Relaxed structures from a DFT study of interstitial C at the coincidence interface of B20 CoSi(001) with Ta-terminated WC-type TaN(0001)

They can include metastable forms and reference structures, such as a clean host or a free molecule. Learned potentials proposed many of the starting structures, and made any amorphous part.

A slab (Co80N63Si80Ta84, net moment 0.4 μB), relaxed in r2SCAN with the first 74 atoms held:
307
Lattice="8.7644 0 0 -4.3822 17.5288 0 0 0 33.45" pbc="T T F"
N 7.292 2.448 13.733
N 1.429 2.474 13.706
N 4.379 2.505 13.719
N -0.018 4.941 13.67
N 2.913 4.954 13.697
N 5.825 4.983 13.695
N -1.473 7.415 13.727
N 1.437 7.44 13.696
N 0.001 9.927 13.716
N 5.828 0.007 13.765
N 4.38 7.473 13.751
N 2.921 9.933 13.775
N 5.842 9.959 13.778
N -1.463 12.439 13.833
N 1.44 12.474 13.785
N 0.008 15.025 13.794
N -1.473 17.503 13.765
N 4.363 17.49 13.776
N 4.381 12.469 13.867
N -2.93 14.991 13.857
N 2.909 14.967 13.851
Ta 2.89 1.722 15.095
Ta 7.297 4.138 15.067
Ta 2.886 6.648 15.109
Ta -1.422 9.074 15.103
Ta 0.023 1.628 15.238
Ta 1.437 4.118 15.25
Ta 4.364 4.226 15.189
Ta 0.008 6.552 15.202
Ta 2.894 11.606 15.223
Ta -1.439 14.159 15.224
Ta -0.01 16.723 15.237
Ta 2.881 16.682 15.194
Ta 5.803 1.726 15.277
Ta 5.821 6.644 15.283
Ta 1.441 9.048 15.258
Ta 4.381 9.159 15.267
Ta 0.008 11.543 15.253
Ta 1.414 14.095 15.29
Ta 5.857 11.592 15.386
Ta 4.412 14.145 15.418
Ta -2.922 16.674 15.365
Co 3.571 2.941 17.19
Co 7.95 3.071 17.195
Co 3.635 7.631 17.232
Co -0.873 7.708 17.216
Si 7.155 0.812 17.318
Si 2.756 5.24 17.264
Si 7.116 5.425 17.272
Si 2.671 0.666 17.35
Si 2.774 9.882 17.358
Si -1.777 9.964 17.398
Co 3.743 12.031 17.443
Co -0.918 12.128 17.419
Co -0.904 16.055 17.429
Co 3.705 16.214 17.409
Si 2.769 14.113 17.507
Si 1.381 12.011 17.594
Si -1.949 14.087 17.613
Si 1.373 16.198 17.593
Si 1.377 7.549 17.685
Si 1.378 2.992 17.815
Si 5.741 3.105 17.772
Co 0.522 5.383 17.993
Co 4.878 5.384 18.036
Si 5.742 7.591 17.963
Co 0.504 9.844 18.002
Co 4.888 0.867 18.053
Co 0.491 0.895 18.177
Co 0.541 14.1 18.211
Si -3.023 16.18 18.212
Co 4.858 9.792 18.264
Si 5.747 11.91 18.281
Co 4.791 14.097 18.467
Ta -0.011 1.605 6.521
Ta 2.911 1.606 6.519
Ta 5.832 1.606 6.52
Ta 1.45 4.12 6.5
Ta 4.372 4.12 6.501
Ta 7.293 4.12 6.5
Ta -0.01 6.638 6.503
Ta 2.912 6.638 6.505
Ta 5.832 6.639 6.506
Ta 1.452 9.15 6.526
Ta -1.471 9.15 6.527
Ta 4.373 9.15 6.531
Ta -0.01 16.633 6.549
Ta -0.009 11.65 6.553
Ta 2.914 11.65 6.557
Ta 5.833 11.65 6.559
Ta -1.471 14.141 6.567
Ta 1.452 14.141 6.565
Ta 4.373 14.141 6.571
Ta -2.932 16.632 6.553
Ta 2.912 16.632 6.551
N 1.449 2.449 7.983
N 4.372 2.449 7.983
N 7.293 2.448 7.983
N -0.011 4.961 7.968
N 2.911 4.962 7.969
N 5.832 4.962 7.97
N -1.471 7.473 7.981
N 1.451 7.473 7.98
N 4.373 7.474 7.984
N -0.009 9.979 8.008
N 2.914 9.98 8.012
N 5.833 9.98 8.014
N -1.471 12.477 8.037
N 1.453 12.477 8.035
N 4.374 12.478 8.041
N -2.932 14.971 8.042
N -0.01 14.971 8.037
N 2.914 14.971 8.04
N -1.472 17.47 8.013
N 1.451 17.47 8.013
N 4.372 17.469 8.015
Ta -0.011 1.618 9.41
Ta 2.91 1.619 9.406
Ta 5.832 1.619 9.409
Ta 1.45 4.126 9.386
Ta 4.371 4.127 9.386
Ta 7.293 4.126 9.384
Ta -0.01 6.635 9.389
Ta 2.912 6.636 9.391
Ta 5.832 6.636 9.394
Ta -1.47 9.142 9.415
Ta 1.452 9.142 9.416
Ta 4.373 9.143 9.423
Ta -0.009 11.644 9.446
Ta -2.932 16.642 9.449
Ta -0.01 16.644 9.441
Ta 2.912 16.643 9.445
Ta 2.914 11.645 9.453
Ta 5.834 11.645 9.458
Ta -1.471 14.144 9.464
Ta 1.452 14.144 9.46
Ta 4.374 14.143 9.473
N 7.291 2.449 10.849
N 1.445 2.458 10.848
N 4.374 2.459 10.848
N -0.008 4.959 10.83
N 2.909 4.96 10.833
N 5.829 4.967 10.833
N -1.474 7.462 10.847
N 1.449 7.468 10.844
N 4.375 7.471 10.854
N -0.005 9.97 10.874
N 2.915 9.971 10.885
N 5.831 9.977 10.888
N -1.473 12.474 10.918
N 1.454 12.477 10.909
N 4.378 12.478 10.93
N -2.933 14.976 10.931
N -0.009 14.978 10.913
N 2.916 14.972 10.923
N -1.475 17.475 10.885
N 1.45 17.483 10.885
N 4.374 17.475 10.892
Ta -0.015 1.62 12.31
Ta 2.909 1.627 12.287
Ta 5.83 1.63 12.315
Ta 1.448 4.129 12.283
Ta 4.371 4.137 12.278
Ta 7.288 4.126 12.259
Ta -0.012 6.624 12.279
Ta 2.912 6.63 12.274
Ta 5.829 6.634 12.3
Ta -1.472 9.127 12.297
Ta 1.456 9.131 12.315
Ta 4.377 9.137 12.333
Ta -0.007 11.636 12.345
Ta 2.91 16.648 12.345
Ta -0.01 16.66 12.341
Ta 2.917 11.637 12.357
Ta 5.835 11.64 12.387
Ta -1.467 14.144 12.375
Ta 1.453 14.145 12.37
Ta 4.375 14.142 12.411
Ta -2.934 16.648 12.371
Co 2.654 4.358 19.348
Co 7.028 4.379 19.321
Si 3.553 2.198 19.438
Si 7.911 2.226 19.433
Si 3.536 6.639 19.417
Si -0.828 6.656 19.398
Co -1.706 8.826 19.433
Co 2.614 8.778 19.385
Co 2.62 17.488 19.428
Si -0.797 11.049 19.536
Co -1.685 17.502 19.517
Si 3.515 11.03 19.581
Co 2.608 13.117 19.561
Si -0.812 15.351 19.624
Si 3.489 15.407 19.643
Co -1.706 13.161 19.663
Si 0.514 4.417 20.173
Si 4.902 4.428 20.193
Si 0.512 8.825 20.215
Si 0.511 0.045 20.337
Si 4.908 0.026 20.29
Co 1.41 2.176 20.324
Co 5.784 2.165 20.296
Co 1.396 6.553 20.295
Co 5.794 6.572 20.286
Si 4.908 8.811 20.311
Co 1.399 10.925 20.437
Si 0.522 13.182 20.38
Co 5.798 10.948 20.452
Si 4.898 13.185 20.495
Co -2.972 15.337 20.51
Co 1.392 15.306 20.481
Co 3.604 3.117 21.577
Co 7.963 3.119 21.562
Si 2.715 5.241 21.619
Si 7.094 5.246 21.611
Co -0.77 7.484 21.579
Co 3.586 7.477 21.589
Si 2.714 0.881 21.703
Si 7.08 0.881 21.69
Si -1.645 9.621 21.703
Si 2.714 9.6 21.713
Co -0.77 11.857 21.729
Co 3.564 11.852 21.729
Co -0.772 16.271 21.731
Co 3.57 16.283 21.72
Si -1.658 14.021 21.824
Si 2.706 14.01 21.801
Si 1.337 3.065 22.448
Si 5.727 3.064 22.451
Co 0.468 5.301 22.489
Co 4.852 5.295 22.501
Si 1.354 7.431 22.464
Si 5.73 7.42 22.464
Co 0.463 0.926 22.565
Co 4.855 0.927 22.567
Co 0.471 9.666 22.577
Co 4.856 9.661 22.587
Si 1.346 11.805 22.585
Si 5.733 11.805 22.592
Si -3.055 16.219 22.584
Si 1.34 16.218 22.579
Co 0.481 14.06 22.669
Co 4.844 14.054 22.666
Co 2.651 4.369 23.777
Co 7.039 4.374 23.779
Co -1.726 8.723 23.815
Co 2.653 8.731 23.845
Co 2.656 0.002 23.863
Co 7.035 0.006 23.873
Si 3.544 2.249 23.882
Si 7.923 2.248 23.881
Si -0.829 6.597 23.875
Si 3.549 6.6 23.874
Co -1.726 13.125 23.928
Co 2.644 13.126 23.924
Si -0.83 10.974 23.964
Si 3.544 10.965 23.97
Si -0.843 15.382 23.981
Si 3.542 15.387 23.98
Si 0.519 0.069 24.746
Si 4.906 0.072 24.748
Co 1.41 2.215 24.707
Co 5.793 2.217 24.71
Si 0.529 4.434 24.676
Si 4.915 4.434 24.677
Co 1.413 6.572 24.698
Co 5.797 6.575 24.701
Si 0.537 8.796 24.726
Si 4.92 8.794 24.731
Co 5.804 10.934 24.775
Co 1.408 10.954 24.791
Si 0.527 13.189 24.806
Si 4.91 13.184 24.797
Co 1.414 15.349 24.796
Co -2.977 15.361 24.796
Co 3.551 3.152 25.977
Co 7.932 3.151 25.978
Co -0.827 7.502 25.987
Co 3.558 7.496 25.992
Co -0.833 11.877 26.071
Co 3.553 11.88 26.067
Co -0.831 16.305 26.056
Co 3.544 16.302 26.062
Si 2.675 0.931 26.285
Si 7.056 0.929 26.284
Si 2.676 5.281 26.251
Si 7.058 5.281 26.252
Si -1.701 9.632 26.313
Si 2.684 9.632 26.299
Si -1.698 14.048 26.326
Si 2.679 14.043 26.341
Co 0.488 5.335 26.817
Co 4.871 5.334 26.818
Co 0.487 0.985 26.857
Co 4.87 0.988 26.858
Si 1.311 3.147 26.867
Si 5.693 3.147 26.87
Si 1.318 7.487 26.881
Si 5.698 7.486 26.889
Co 0.493 9.695 26.871
Co 4.877 9.688 26.884
Si 1.319 11.891 26.948
Si 5.689 11.874 26.948
Co 0.489 14.111 26.917
Co 4.876 14.111 26.911
Si -3.072 16.306 26.932
Si 1.307 16.303 26.942

A slab (CCo80N63Si80Ta84, net moment 0.6 μB), relaxed in r2SCAN with the first 74 atoms held:
308
Lattice="8.7644 0 0 -4.3822 17.5288 0 0 0 33.45" pbc="T T F"
N 7.292 2.448 13.733
N 1.429 2.474 13.706
N 4.379 2.505 13.719
N -0.018 4.941 13.67
N 2.913 4.954 13.697
N 5.825 4.983 13.695
N -1.473 7.415 13.727
N 1.437 7.44 13.696
N 0.001 9.927 13.716
N 5.828 0.007 13.765
N 4.38 7.473 13.751
N 2.921 9.933 13.775
N 5.842 9.959 13.778
N -1.463 12.439 13.833
N 1.44 12.474 13.785
N 0.008 15.025 13.794
N -1.473 17.503 13.765
N 4.363 17.49 13.776
N 4.381 12.469 13.867
N -2.93 14.991 13.857
N 2.909 14.967 13.851
Ta 2.89 1.722 15.095
Ta 7.297 4.138 15.067
Ta 2.886 6.648 15.109
Ta -1.422 9.074 15.103
Ta 0.023 1.628 15.238
Ta 1.437 4.118 15.25
Ta 4.364 4.226 15.189
Ta 0.008 6.552 15.202
Ta 2.894 11.606 15.223
Ta -1.439 14.159 15.224
Ta -0.01 16.723 15.237
Ta 2.881 16.682 15.194
Ta 5.803 1.726 15.277
Ta 5.821 6.644 15.283
Ta 1.441 9.048 15.258
Ta 4.381 9.159 15.267
Ta 0.008 11.543 15.253
Ta 1.414 14.095 15.29
Ta 5.857 11.592 15.386
Ta 4.412 14.145 15.418
Ta -2.922 16.674 15.365
Co 3.571 2.941 17.19
Co 7.95 3.071 17.195
Co 3.635 7.631 17.232
Co -0.873 7.708 17.216
Si 7.155 0.812 17.318
Si 2.756 5.24 17.264
Si 7.116 5.425 17.272
Si 2.671 0.666 17.35
Si 2.774 9.882 17.358
Si -1.777 9.964 17.398
Co 3.743 12.031 17.443
Co -0.918 12.128 17.419
Co -0.904 16.055 17.429
Co 3.705 16.214 17.409
Si 2.769 14.113 17.507
Si 1.381 12.011 17.594
Si -1.949 14.087 17.613
Si 1.373 16.198 17.593
Si 1.377 7.549 17.685
Si 1.378 2.992 17.815
Si 5.741 3.105 17.772
Co 0.522 5.383 17.993
Co 4.878 5.384 18.036
Si 5.742 7.591 17.963
Co 0.504 9.844 18.002
Co 4.888 0.867 18.053
Co 0.491 0.895 18.177
Co 0.541 14.1 18.211
Si -3.023 16.18 18.212
Co 4.858 9.792 18.264
Si 5.747 11.91 18.281
Co 4.791 14.097 18.467
Ta -0.011 1.605 6.521
Ta 2.911 1.606 6.519
Ta 5.832 1.606 6.52
Ta 1.45 4.12 6.5
Ta 4.372 4.12 6.501
Ta 7.293 4.12 6.5
Ta -0.01 6.638 6.503
Ta 2.912 6.638 6.505
Ta 5.832 6.639 6.506
Ta 1.452 9.15 6.526
Ta -1.471 9.15 6.527
Ta 4.373 9.15 6.531
Ta -0.01 16.633 6.549
Ta 5.833 11.65 6.559
Ta -0.009 11.65 6.553
Ta 2.914 11.65 6.557
Ta -1.471 14.141 6.567
Ta 1.452 14.142 6.565
Ta 4.373 14.141 6.571
Ta -2.932 16.632 6.553
Ta 2.912 16.632 6.551
N 1.449 2.449 7.983
N 4.372 2.449 7.983
N 7.293 2.448 7.983
N -0.011 4.961 7.968
N 2.911 4.962 7.969
N 5.832 4.962 7.97
N -1.471 7.473 7.981
N 1.451 7.473 7.98
N 4.373 7.474 7.984
N -0.009 9.979 8.008
N 2.914 9.98 8.012
N 5.833 9.98 8.014
N -1.471 12.477 8.037
N 1.453 12.477 8.035
N 4.374 12.478 8.041
N -2.932 14.971 8.042
N -0.01 14.971 8.037
N 2.914 14.971 8.04
N -1.472 17.47 8.013
N 1.451 17.47 8.013
N 4.372 17.469 8.015
Ta -0.011 1.618 9.41
Ta 2.91 1.619 9.406
Ta 5.832 1.619 9.409
Ta 1.45 4.126 9.386
Ta 4.371 4.127 9.386
Ta 7.293 4.126 9.384
Ta -0.01 6.635 9.389
Ta 2.912 6.636 9.391
Ta 5.832 6.636 9.394
Ta -1.47 9.142 9.415
Ta 1.452 9.142 9.416
Ta 4.373 9.143 9.423
Ta -0.009 11.644 9.446
Ta -2.932 16.642 9.449
Ta -0.01 16.644 9.441
Ta 2.912 16.643 9.445
Ta 2.914 11.645 9.453
Ta 5.834 11.645 9.458
Ta -1.471 14.144 9.465
Ta 1.452 14.144 9.46
Ta 4.374 14.143 9.473
N 7.291 2.449 10.849
N 1.445 2.458 10.848
N 4.374 2.459 10.848
N -0.008 4.959 10.83
N 2.909 4.96 10.833
N 5.829 4.967 10.833
N -1.474 7.462 10.847
N 1.449 7.468 10.844
N 4.375 7.471 10.854
N -0.005 9.97 10.874
N 2.915 9.971 10.885
N 5.831 9.977 10.888
N -1.473 12.474 10.918
N 1.453 12.477 10.909
N 4.378 12.478 10.93
N -2.933 14.976 10.931
N -0.009 14.978 10.913
N 2.916 14.972 10.923
N -1.475 17.475 10.885
N 1.45 17.483 10.885
N 4.374 17.475 10.892
Ta -0.015 1.62 12.31
Ta 2.909 1.627 12.287
Ta 5.83 1.63 12.315
Ta 1.448 4.129 12.283
Ta 4.371 4.137 12.278
Ta 7.288 4.126 12.259
Ta -0.012 6.624 12.279
Ta 2.912 6.63 12.274
Ta 5.829 6.634 12.3
Ta -1.472 9.127 12.297
Ta 1.456 9.131 12.315
Ta 4.377 9.137 12.333
Ta -0.007 11.636 12.345
Ta 2.91 16.648 12.345
Ta -0.01 16.66 12.341
Ta 2.917 11.637 12.357
Ta 5.835 11.64 12.387
Ta -1.467 14.144 12.375
Ta 1.453 14.145 12.37
Ta 4.375 14.142 12.411
Ta -2.934 16.648 12.371
Co 2.655 4.357 19.345
Co 7.028 4.38 19.318
Si 3.553 2.198 19.434
Si 7.913 2.227 19.429
Si 3.535 6.644 19.414
Si -0.828 6.659 19.396
Co -1.708 8.829 19.434
Co 2.612 8.784 19.386
Co 2.622 17.487 19.427
Si -0.798 11.05 19.541
Co -1.681 17.5 19.514
Si 3.515 11.031 19.585
Co 2.607 13.116 19.564
Si -0.81 15.348 19.624
Si 3.49 15.404 19.644
Co -1.705 13.161 19.666
Si 0.516 4.42 20.168
Si 4.902 4.431 20.188
Si 0.51 8.828 20.218
Si 0.516 0.043 20.333
Si 4.911 0.024 20.286
Co 1.413 2.176 20.318
Co 5.785 2.165 20.289
Co 1.398 6.559 20.286
Co 5.792 6.577 20.279
Si 4.904 8.817 20.313
Co 1.398 10.928 20.445
Si 0.521 13.181 20.388
Co 5.793 10.951 20.457
Si 4.898 13.184 20.5
Co -2.97 15.333 20.51
Co 1.394 15.302 20.487
Co 3.607 3.119 21.57
Co 7.963 3.121 21.554
Si 2.713 5.244 21.608
Si 7.091 5.249 21.602
Co -0.779 7.485 21.571
Co 3.58 7.482 21.586
Si 2.72 0.881 21.695
Si 7.084 0.883 21.681
Si -1.653 9.622 21.708
Si 2.711 9.607 21.722
Co -0.767 11.852 21.739
Co 3.559 11.855 21.736
Co -0.765 16.269 21.729
Co 3.576 16.285 21.717
Si -1.654 14.017 21.83
Si 2.706 14.006 21.814
Si 1.338 3.067 22.435
Si 5.727 3.067 22.44
Co 0.466 5.298 22.477
Co 4.848 5.297 22.49
Si 1.348 7.43 22.455
Si 5.724 7.425 22.456
Co 0.471 0.927 22.554
Co 4.858 0.929 22.558
Co 0.468 9.667 22.583
Co 4.842 9.671 22.596
Si 1.349 11.805 22.612
Si 5.728 11.807 22.6
Si -3.043 16.219 22.579
Si 1.344 16.221 22.577
Co 0.485 14.057 22.677
Co 4.848 14.053 22.678
Co 2.653 4.368 23.763
Co 7.037 4.373 23.765
Co -1.741 8.717 23.816
Co 2.641 8.73 23.849
Co 2.671 0.003 23.858
Co 7.042 0.021 23.858
Si 3.55 2.252 23.87
Si 7.926 2.252 23.866
Si -0.841 6.591 23.854
Si 3.542 6.6 23.864
Co -1.72 13.123 23.939
Si -0.847 10.96 23.964
Si 3.529 10.977 24.014
Co 2.658 13.137 23.955
Si -0.832 15.379 23.98
Si 3.555 15.417 23.956
Si 0.541 0.086 24.727
Si 4.913 0.084 24.738
Co 1.417 2.221 24.69
Co 5.797 2.224 24.698
Si 0.526 4.429 24.658
Si 4.913 4.435 24.664
Co 1.406 6.555 24.68
Co 5.786 6.57 24.689
Si 0.519 8.766 24.712
Si 4.903 8.791 24.729
Co 1.398 10.924 24.833
Co 5.768 10.949 24.785
Si 0.541 13.17 24.829
Si 4.919 13.184 24.816
Co -2.955 15.37 24.798
Co 1.419 15.373 24.793
Co 3.553 3.155 25.963
Co 7.934 3.151 25.964
Co -0.852 7.47 25.97
Co 3.541 7.483 25.987
Co -0.852 11.842 26.061
Co -0.805 16.299 26.061
Co 3.581 16.347 26.054
Si 2.669 5.273 26.244
Si 7.049 5.269 26.235
Co 3.509 11.978 26.177
Si 2.686 0.939 26.273
Si 7.063 0.958 26.288
Si -1.757 9.588 26.288
Si -1.631 14.04 26.319
Si 2.801 14.247 26.259
Si 2.632 9.588 26.356
Co 0.5 1 26.841
Co 4.874 1.007 26.844
Co 0.479 5.309 26.807
Co 4.865 5.33 26.811
Si 1.318 3.146 26.851
Si 5.696 3.155 26.86
Si 1.307 7.427 26.87
Si 5.677 7.478 26.88
Co 0.415 9.547 26.882
Co 4.835 9.683 26.876
Co 0.567 14.119 26.934
Co 4.967 14.13 26.921
Si -3.031 16.344 26.922
Si 1.335 16.369 26.933
Si 5.72 11.852 26.966
Si 1.087 11.59 27.146
C 2.173 12.976 27.391

A slab (CCo80N63Si80Ta84, net moment 0.8 μB), relaxed in r2SCAN with the first 74 atoms held:
308
Lattice="8.7644 0 0 -4.3822 17.5288 0 0 0 33.45" pbc="T T F"
N 7.292 2.448 13.733
N 1.429 2.474 13.706
N 4.379 2.505 13.719
N -0.018 4.941 13.67
N 2.913 4.954 13.697
N 5.825 4.983 13.695
N -1.473 7.415 13.727
N 1.437 7.44 13.696
N 0.001 9.927 13.716
N 5.828 0.007 13.765
N 4.38 7.473 13.751
N 2.921 9.933 13.775
N 5.842 9.959 13.778
N -1.463 12.439 13.833
N 1.44 12.474 13.785
N 0.008 15.025 13.794
N -1.473 17.503 13.765
N 4.363 17.49 13.776
N 4.381 12.469 13.867
N -2.93 14.991 13.857
N 2.909 14.967 13.851
Ta 2.89 1.722 15.095
Ta 7.297 4.138 15.067
Ta 2.886 6.648 15.109
Ta -1.422 9.074 15.103
Ta 0.023 1.628 15.238
Ta 1.437 4.118 15.25
Ta 4.364 4.226 15.189
Ta 0.008 6.552 15.202
Ta 2.894 11.606 15.223
Ta -1.439 14.159 15.224
Ta -0.01 16.723 15.237
Ta 2.881 16.682 15.194
Ta 5.803 1.726 15.277
Ta 5.821 6.644 15.283
Ta 1.441 9.048 15.258
Ta 4.381 9.159 15.267
Ta 0.008 11.543 15.253
Ta 1.414 14.095 15.29
Ta 5.857 11.592 15.386
Ta 4.412 14.145 15.418
Ta -2.922 16.674 15.365
Co 3.571 2.941 17.19
Co 7.95 3.071 17.195
Co 3.635 7.631 17.232
Co -0.873 7.708 17.216
Si 7.155 0.812 17.318
Si 2.756 5.24 17.264
Si 7.116 5.425 17.272
Si 2.671 0.666 17.35
Si 2.774 9.882 17.358
Si -1.777 9.964 17.398
Co 3.743 12.031 17.443
Co -0.918 12.128 17.419
Co -0.904 16.055 17.429
Co 3.705 16.214 17.409
Si 2.769 14.113 17.507
Si 1.381 12.011 17.594
Si -1.949 14.087 17.613
Si 1.373 16.198 17.593
Si 1.377 7.549 17.685
Si 1.378 2.992 17.815
Si 5.741 3.105 17.772
Co 0.522 5.383 17.993
Co 4.878 5.384 18.036
Si 5.742 7.591 17.963
Co 0.504 9.844 18.002
Co 4.888 0.867 18.053
Co 0.491 0.895 18.177
Co 0.541 14.1 18.211
Si -3.023 16.18 18.212
Co 4.858 9.792 18.264
Si 5.747 11.91 18.281
Co 4.791 14.097 18.467
Ta -0.01 1.605 6.521
Ta 2.911 1.606 6.52
Ta 5.832 1.606 6.52
Ta 1.45 4.12 6.5
Ta 4.372 4.12 6.501
Ta 7.293 4.12 6.5
Ta -0.01 6.638 6.503
Ta 2.912 6.638 6.504
Ta 5.832 6.638 6.506
Ta -1.471 9.15 6.527
Ta 1.452 9.15 6.526
Ta 4.373 9.15 6.531
Ta -0.01 16.633 6.549
Ta -0.009 11.65 6.553
Ta 2.914 11.65 6.557
Ta 5.833 11.65 6.56
Ta -1.471 14.141 6.567
Ta 1.452 14.141 6.565
Ta 4.373 14.141 6.571
Ta -2.932 16.632 6.553
Ta 2.912 16.632 6.551
N 1.449 2.449 7.983
N 4.372 2.449 7.983
N 7.293 2.448 7.983
N -0.011 4.961 7.968
N 2.911 4.962 7.969
N 5.832 4.962 7.97
N -1.471 7.473 7.981
N 1.451 7.473 7.981
N 4.373 7.474 7.984
N -0.009 9.979 8.008
N 2.914 9.98 8.012
N 5.833 9.98 8.014
N -1.471 12.477 8.038
N 1.453 12.477 8.035
N 4.374 12.478 8.042
N -2.932 14.971 8.042
N -0.01 14.971 8.037
N 2.914 14.971 8.04
N -1.472 17.47 8.013
N 1.451 17.47 8.013
N 4.372 17.469 8.015
Ta -0.011 1.618 9.41
Ta 2.91 1.619 9.406
Ta 5.832 1.619 9.409
Ta 1.45 4.126 9.386
Ta 4.371 4.127 9.386
Ta 7.293 4.126 9.384
Ta -0.01 6.635 9.389
Ta 2.912 6.636 9.391
Ta 5.832 6.636 9.394
Ta -1.47 9.142 9.415
Ta 1.452 9.142 9.415
Ta 4.373 9.143 9.423
Ta -0.009 11.644 9.446
Ta -2.932 16.642 9.449
Ta -0.01 16.644 9.44
Ta 2.912 16.643 9.445
Ta 2.914 11.645 9.453
Ta 5.834 11.645 9.458
Ta -1.471 14.144 9.464
Ta 1.452 14.144 9.46
Ta 4.374 14.143 9.473
N 7.291 2.449 10.849
N 1.445 2.458 10.848
N 4.374 2.459 10.848
N -0.008 4.959 10.83
N 2.909 4.96 10.833
N 5.829 4.967 10.833
N -1.474 7.462 10.847
N 1.449 7.468 10.844
N 4.375 7.471 10.854
N -0.005 9.97 10.874
N 2.915 9.971 10.885
N 5.831 9.977 10.888
N -1.473 12.474 10.918
N 1.454 12.477 10.909
N 4.378 12.478 10.93
N -2.933 14.976 10.931
N -0.009 14.978 10.913
N 2.916 14.972 10.923
N -1.475 17.475 10.885
N 1.45 17.483 10.885
N 4.374 17.475 10.892
Ta -0.015 1.62 12.31
Ta 2.909 1.627 12.287
Ta 5.83 1.631 12.315
Ta 1.448 4.129 12.283
Ta 4.371 4.137 12.278
Ta 7.288 4.126 12.259
Ta -0.012 6.624 12.279
Ta 2.912 6.63 12.274
Ta 5.829 6.634 12.3
Ta -1.472 9.128 12.297
Ta 1.456 9.131 12.315
Ta 4.377 9.137 12.333
Ta -0.007 11.636 12.345
Ta 2.91 16.648 12.345
Ta -0.01 16.66 12.341
Ta 2.917 11.637 12.357
Ta 5.835 11.64 12.387
Ta -1.467 14.144 12.375
Ta 1.453 14.145 12.37
Ta 4.375 14.142 12.411
Ta -2.934 16.648 12.371
Co 2.654 4.352 19.349
Co 7.029 4.378 19.323
Si 3.552 2.198 19.443
Si 7.911 2.227 19.437
Si 3.534 6.636 19.415
Si -0.821 6.655 19.401
Co -1.701 8.824 19.43
Co 2.614 8.778 19.383
Co 2.617 17.489 19.43
Si -0.799 11.048 19.536
Co -1.687 17.507 19.519
Si 3.518 11.028 19.577
Co 2.608 13.115 19.557
Si -0.814 15.354 19.623
Si 3.488 15.408 19.641
Co -1.706 13.166 19.658
Si 0.517 4.418 20.18
Si 4.902 4.426 20.198
Si 0.513 8.819 20.216
Si 0.509 0.046 20.339
Si 4.905 0.031 20.294
Co 1.406 2.175 20.334
Co 5.783 2.168 20.3
Co 1.405 6.551 20.292
Co 5.798 6.566 20.281
Si 4.912 8.809 20.305
Co 1.401 10.927 20.426
Si 0.52 13.18 20.372
Co 5.799 10.947 20.451
Si 4.9 13.183 20.49
Co -2.976 15.339 20.506
Co 1.389 15.308 20.478
Co 3.598 3.117 21.586
Co 7.965 3.118 21.574
Si 2.713 5.237 21.628
Si 7.097 5.245 21.62
Co -0.78 7.479 21.577
Co 3.591 7.476 21.584
Si 2.711 0.887 21.713
Si 7.072 0.882 21.694
Si -1.643 9.618 21.701
Si 2.715 9.6 21.701
Co -0.769 11.864 21.728
Co 3.561 11.853 21.72
Co -0.778 16.276 21.731
Co 3.564 16.285 21.716
Si -1.661 14.023 21.815
Si 2.702 14.009 21.792
Si 1.341 3.063 22.471
Si 5.719 3.066 22.46
Co 0.468 5.287 22.504
Co 4.857 5.296 22.512
Si 1.35 7.429 22.451
Si 5.744 7.424 22.458
Co 0.456 0.925 22.574
Co 4.845 0.936 22.582
Co 0.475 9.66 22.565
Co 4.857 9.658 22.572
Si 1.345 11.8 22.575
Si 5.733 11.803 22.58
Si -3.058 16.218 22.578
Si 1.331 16.219 22.573
Co 0.475 14.057 22.663
Co 4.841 14.05 22.655
Co 2.661 4.374 23.807
Co 7.04 4.363 23.793
Si 3.564 6.627 23.848
Co -1.71 8.725 23.821
Co 2.657 8.738 23.828
Co 2.646 0.002 23.875
Si 7.907 2.234 23.885
Si 3.529 2.254 23.929
Si -0.825 6.595 23.868
Co -1.723 13.123 23.913
Co 2.64 13.121 23.912
Co 2.637 17.526 23.873
Si -0.825 10.971 23.953
Si 3.548 10.965 23.957
Si -0.85 15.379 23.972
Si 3.53 15.375 23.964
Si 0.505 0.034 24.733
Si 4.89 0.064 24.75
Co 5.763 2.225 24.73
Si 0.537 4.418 24.695
Si 4.918 4.434 24.698
Co 1.415 6.585 24.687
Co 5.818 6.575 24.708
Si 0.539 8.805 24.714
Si 4.946 8.811 24.711
Co 1.399 2.188 24.757
Co 5.805 10.946 24.763
Co 1.412 10.955 24.78
Si 0.525 13.184 24.796
Si 4.909 13.175 24.781
Co -2.982 15.338 24.78
Co 1.405 15.339 24.785
Co 7.921 3.118 25.979
Co -0.798 7.489 25.992
Co 3.599 7.543 25.981
Co 3.523 16.267 26.048
Co 3.52 3.233 26.092
Si 2.789 5.47 26.147
Co -0.827 11.875 26.059
Co 3.553 11.878 26.056
Co -0.84 16.281 26.053
Si 2.631 0.87 26.328
Si 7.006 0.881 26.283
Si 7.119 5.271 26.257
Si -1.687 9.632 26.287
Si 2.693 9.658 26.303
Si -1.703 14.034 26.325
Si 2.671 14.028 26.329
Co 0.569 5.339 26.847
Co 4.948 5.342 26.837
Co 0.416 0.83 26.872
Co 4.834 0.98 26.857
Si 5.736 3.128 26.898
Si 1.349 7.547 26.871
Si 5.739 7.514 26.887
Co 0.499 9.708 26.857
Co 4.893 9.701 26.868
Si 1.322 11.891 26.938
Si 5.698 11.872 26.933
Co 0.484 14.102 26.914
Co 4.868 14.08 26.904
Si -3.078 16.235 26.929
Si 1.292 16.289 26.937
Si 1.095 2.875 27.061
C 2.224 4.217 27.325
